Relaxed structures: P4/nmm CaHBr(001) on P21/c SrNb2O6(010)

6 cells of CaHBr(001) on 1 of SrNb2O6(010), with [100] along [100]; the film is strained by +0.1% and −4.5% in the plane and +3.0% along its normal. The learned potential PET-MAD placed the film on the substrate, for up to three pairs of terminations. DFT then relaxed up to 6 Å on each side of the interface, with the rest of the substrate held and the rest of the film rigid, and the same atoms of each slab alone.

The interface (36 Br, 36 Ca, 36 H, 28 Nb, 84 O and 14 Sr atoms), relaxed in r2SCAN+rVV10:
234
Lattice="7.6884 0 0 0.068 11.0025 0 0 0 56" pbc="T T F"
O 0.099 0.201 6.662
O 3.734 0.201 6.667
O 5.832 9.204 7.009
O 0.255 3.302 7.11
O 3.609 3.3 7.097
O 1.987 9.255 7.551
Nb 4.014 9.541 7.66
Nb 7.737 9.536 7.665
Nb 0.029 1.71 7.88
Nb 3.827 1.713 7.877
Sr 5.801 6.055 7.887
O 5.772 1.583 7.989
Sr 1.95 4.874 8.128
O 1.931 1.407 8.47
O 4.091 7.686 8.457
O 7.527 7.682 8.453
O 4.181 10.475 9.187
O 7.539 10.477 9.185
O 4.127 5.146 9.346
O 7.457 5.14 9.354
O 1.95 6.826 9.844
O 4.099 2.285 9.876
O 7.466 2.269 9.884
Nb 3.752 7.103 10.377
Nb 7.729 7.112 10.398
Sr 2.001 10.733 10.442
O 1.949 3.935 10.466
O 5.804 7.087 10.563
Sr 5.778 0.515 10.766
Nb 0.078 3.896 10.772
Nb 4.008 3.913 10.799
O 5.802 4.04 11.391
O 0.438 8.676 11.363
O 3.497 8.668 11.38
O 0.259 5.815 11.812
O 3.66 5.803 11.812
O 0.265 0.287 12.179
O 3.586 0.286 12.174
O 0.396 3.179 12.646
O 3.467 3.17 12.617
O 5.842 9.581 12.606
O 5.764 1.617 13.216
Sr 5.804 5.926 13.204
Nb 0.148 9.415 13.248
Nb 4.077 9.429 13.209
Nb 3.679 1.573 13.594
Nb 7.609 1.587 13.555
Sr 1.952 5.076 13.599
O 1.992 9.386 13.586
O 1.915 1.422 14.197
O 4.289 7.832 14.186
O 7.36 7.824 14.156
O 4.171 10.717 14.629
O 7.491 10.716 14.623
O 4.137 5.216 14.967
O 7.457 5.214 14.973
O 4.255 2.331 15.41
O 7.326 2.322 15.44
O 1.949 6.923 15.399
O 1.958 3.885 16.01
Nb 3.713 7.074 16.002
Nb 7.643 7.088 16.041
Sr 1.986 10.578 15.997
Nb 0.114 3.914 16.348
Sr 5.77 0.425 16.393
Nb 4.043 3.928 16.387
O 5.798 7.118 16.38
O 0.43 8.68 16.95
O 5.808 4.079 16.99
O 3.501 8.671 16.979
O 0.299 5.788 17.417
O 3.62 5.787 17.422
O 0.265 0.287 17.766
O 3.586 0.286 17.76
O 0.396 3.179 18.233
O 3.467 3.17 18.204
O 5.842 9.581 18.192
O 5.764 1.617 18.803
Sr 5.804 5.926 18.79
Nb 0.148 9.415 18.835
Nb 4.077 9.429 18.795
Nb 7.609 1.587 19.141
Nb 3.679 1.573 19.181
Sr 1.952 5.076 19.186
O 1.992 9.386 19.173
O 7.36 7.824 19.743
O 1.915 1.422 19.783
O 4.289 7.832 19.772
O 4.171 10.717 20.215
O 7.491 10.716 20.21
O 4.094 5.224 20.576
O 7.5 5.215 20.577
O 4.264 2.346 20.998
O 7.31 2.336 21.021
O 1.953 6.988 21.014
Nb 3.753 7.083 21.592
Nb 7.67 7.097 21.62
Sr 1.983 10.458 21.589
O 1.953 3.893 21.773
Sr 5.761 0.303 21.949
O 5.804 7.079 21.947
Nb 0.04 3.901 21.984
Nb 4.013 3.913 22.008
O 5.807 4.187 22.53
O 0.298 8.718 22.527
O 3.654 8.705 22.537
O 0.298 5.843 23.039
O 3.627 5.84 23.047
O 0.244 0.454 23.168
O 3.58 0.453 23.164
O 0.213 3.316 23.904
O 3.664 3.308 23.897
O 5.828 9.6 23.934
Sr 5.809 6.09 24.315
O 1.987 9.446 24.418
Nb 3.934 9.299 24.504
Nb 7.738 9.299 24.501
Nb 0.032 1.45 24.641
Nb 3.764 1.445 24.644
O 5.766 1.669 24.576
Sr 1.955 4.952 24.558
O 1.922 1.771 25.182
O 4.141 7.723 25.308
O 7.518 7.719 25.295
O 4.013 10.839 25.742
O 7.662 10.84 25.742
Br 1.976 5.392 27.72
Br 5.82 5.407 27.674
Br 5.793 1.855 27.834
Br 1.995 9.069 27.846
Br 5.84 9.081 27.881
Br 1.95 1.83 28.056
Ca 0.058 7.29 29.141
Ca 3.916 7.29 29.14
Ca 0.073 10.92 29.092
Ca 3.938 10.919 29.094
Ca 3.898 3.61 29.277
Ca 7.709 3.611 29.277
H 1.985 7.239 30.444
H 5.851 10.951 30.444
H 3.899 1.752 30.505
H 7.688 1.753 30.504
H 5.805 3.638 30.508
H 1.961 3.66 30.516
H 0.045 5.469 30.476
H 3.901 5.468 30.475
H 5.829 7.24 30.452
H 0.073 9.104 30.476
H 3.918 9.103 30.476
H 2.006 10.922 30.456
Ca 5.84 9.116 31.746
Ca 1.949 1.749 31.755
Ca 5.793 1.749 31.806
Ca 1.973 5.46 31.837
Ca 5.817 5.46 31.84
Ca 1.995 9.111 31.75
Br 0.039 3.608 33.142
Br 3.883 3.608 33.142
Br 0.062 7.276 33.142
Br 3.906 7.276 33.142
Br 0.085 10.943 33.142
Br 3.929 10.943 33.142
Br 1.95 1.775 35.888
Br 5.794 1.775 35.888
Br 1.972 5.442 35.888
Br 5.817 5.442 35.888
Br 1.995 9.11 35.888
Br 5.839 9.11 35.888
Ca 0.039 3.608 37.252
Ca 3.883 3.608 37.252
Ca 0.062 7.276 37.252
Ca 3.906 7.276 37.252
Ca 0.084 10.943 37.252
Ca 3.929 10.943 37.252
H 0.028 1.774 38.586
H 3.872 1.774 38.586
H 1.961 3.608 38.563
H 5.805 3.608 38.563
H 0.051 5.442 38.586
H 3.895 5.442 38.586
H 1.984 7.275 38.563
H 5.828 7.275 38.563
H 0.074 9.109 38.586
H 3.918 9.109 38.586
H 2.007 10.943 38.563
H 5.851 10.943 38.563
Ca 1.95 1.774 39.897
Ca 5.794 1.774 39.897
Ca 1.973 5.442 39.897
Ca 5.817 5.442 39.897
Ca 1.995 9.11 39.897
Ca 5.84 9.11 39.897
Br 0.039 3.608 41.26
Br 3.883 3.608 41.26
Br 0.062 7.276 41.26
Br 3.906 7.276 41.26
Br 0.085 10.943 41.26
Br 3.929 10.943 41.26
Br 1.95 1.775 44.006
Br 5.794 1.775 44.006
Br 1.972 5.442 44.006
Br 5.817 5.442 44.006
Br 1.995 9.11 44.006
Br 5.839 9.11 44.006
Ca 0.035 3.61 45.353
Ca 3.879 3.61 45.353
Ca 0.057 7.278 45.353
Ca 3.901 7.278 45.353
Ca 0.08 10.945 45.353
Ca 3.924 10.945 45.353
H 0.024 1.776 46.682
H 3.868 1.776 46.682
H 1.962 3.61 46.662
H 5.806 3.61 46.662
H 0.046 5.443 46.682
H 3.89 5.443 46.682
H 1.984 7.278 46.662
H 5.828 7.278 46.662
H 0.069 9.111 46.682
H 3.913 9.111 46.682
H 2.007 10.945 46.662
H 5.851 10.945 46.662
Ca 1.95 1.778 47.984
Ca 5.794 1.778 47.984
Ca 1.973 5.446 47.984
Ca 5.817 5.446 47.984
Ca 1.996 9.113 47.984
Ca 5.84 9.113 47.984
Br 0.039 3.613 49.375
Br 3.883 3.613 49.375
Br 0.062 7.281 49.375
Br 3.906 7.281 49.375
Br 0.084 10.948 49.375
Br 3.928 10.948 49.375

The strained slab of P4/nmm CaHBr(001) alone (36 Br, 36 Ca and 36 H atoms), relaxed in r2SCAN+rVV10:
108
Lattice="7.6884 0 0 0.068 11.0025 0 0 0 35.84" pbc="T T F"
Br 1.947 1.78 7.117
Br 5.791 1.78 7.117
Br 1.969 5.448 7.117
Br 5.814 5.448 7.117
Br 1.992 9.115 7.117
Br 5.836 9.115 7.117
Ca 0.036 3.614 8.507
Ca 3.88 3.614 8.507
Ca 0.059 7.281 8.507
Ca 3.903 7.281 8.507
Ca 0.082 10.949 8.507
Ca 3.926 10.949 8.507
H 0.025 1.778 9.83
H 3.87 1.778 9.83
H 1.958 3.613 9.81
H 5.802 3.613 9.81
H 0.048 5.445 9.83
H 3.892 5.445 9.83
H 1.98 7.28 9.81
H 5.825 7.28 9.81
H 0.071 9.113 9.83
H 3.915 9.113 9.83
H 2.003 10.948 9.81
H 5.847 10.948 9.81
Ca 1.947 1.779 11.139
Ca 5.792 1.779 11.139
Ca 1.97 5.446 11.139
Ca 5.814 5.446 11.139
Ca 1.993 9.114 11.139
Ca 5.837 9.114 11.139
Br 0.037 3.61 12.489
Br 3.881 3.61 12.489
Br 0.06 7.278 12.489
Br 3.904 7.278 12.489
Br 0.082 10.945 12.489
Br 3.927 10.945 12.489
Br 1.948 1.776 15.236
Br 5.792 1.776 15.236
Br 1.97 5.444 15.236
Br 5.815 5.444 15.236
Br 1.993 9.111 15.236
Br 5.837 9.111 15.236
Ca 0.037 3.61 16.599
Ca 3.881 3.61 16.599
Ca 0.06 7.277 16.599
Ca 3.904 7.277 16.599
Ca 0.082 10.945 16.599
Ca 3.927 10.945 16.599
H 0.026 1.776 17.933
H 3.87 1.776 17.933
H 1.959 3.61 17.911
H 5.803 3.61 17.911
H 0.049 5.444 17.933
H 3.893 5.444 17.933
H 1.982 7.277 17.911
H 5.826 7.277 17.911
H 0.072 9.111 17.933
H 3.916 9.111 17.933
H 2.005 10.944 17.911
H 5.849 10.944 17.911
Ca 1.948 1.776 19.244
Ca 5.792 1.776 19.244
Ca 1.971 5.444 19.244
Ca 5.815 5.444 19.244
Ca 1.993 9.111 19.244
Ca 5.838 9.111 19.244
Br 0.037 3.61 20.608
Br 3.881 3.61 20.608
Br 0.06 7.278 20.608
Br 3.904 7.278 20.608
Br 0.082 10.945 20.608
Br 3.927 10.945 20.608
Br 1.948 1.776 23.354
Br 5.792 1.776 23.354
Br 1.97 5.444 23.354
Br 5.815 5.444 23.354
Br 1.993 9.111 23.354
Br 5.837 9.111 23.354
Ca 0.033 3.612 24.701
Ca 3.877 3.612 24.701
Ca 0.055 7.279 24.701
Ca 3.899 7.279 24.701
Ca 0.078 10.947 24.701
Ca 3.922 10.947 24.701
H 0.022 1.777 26.03
H 3.866 1.777 26.03
H 1.96 3.612 26.009
H 5.804 3.612 26.009
H 0.044 5.445 26.03
H 3.888 5.445 26.03
H 1.982 7.28 26.009
H 5.826 7.28 26.009
H 0.067 9.112 26.03
H 3.911 9.112 26.03
H 2.005 10.947 26.009
H 5.849 10.947 26.009
Ca 1.948 1.78 27.331
Ca 5.792 1.78 27.331
Ca 1.971 5.447 27.331
Ca 5.815 5.447 27.331
Ca 1.993 9.115 27.331
Ca 5.838 9.115 27.331
Br 0.037 3.615 28.723
Br 3.881 3.615 28.723
Br 0.06 7.283 28.723
Br 3.904 7.283 28.723
Br 0.082 10.95 28.723
Br 3.926 10.95 28.723
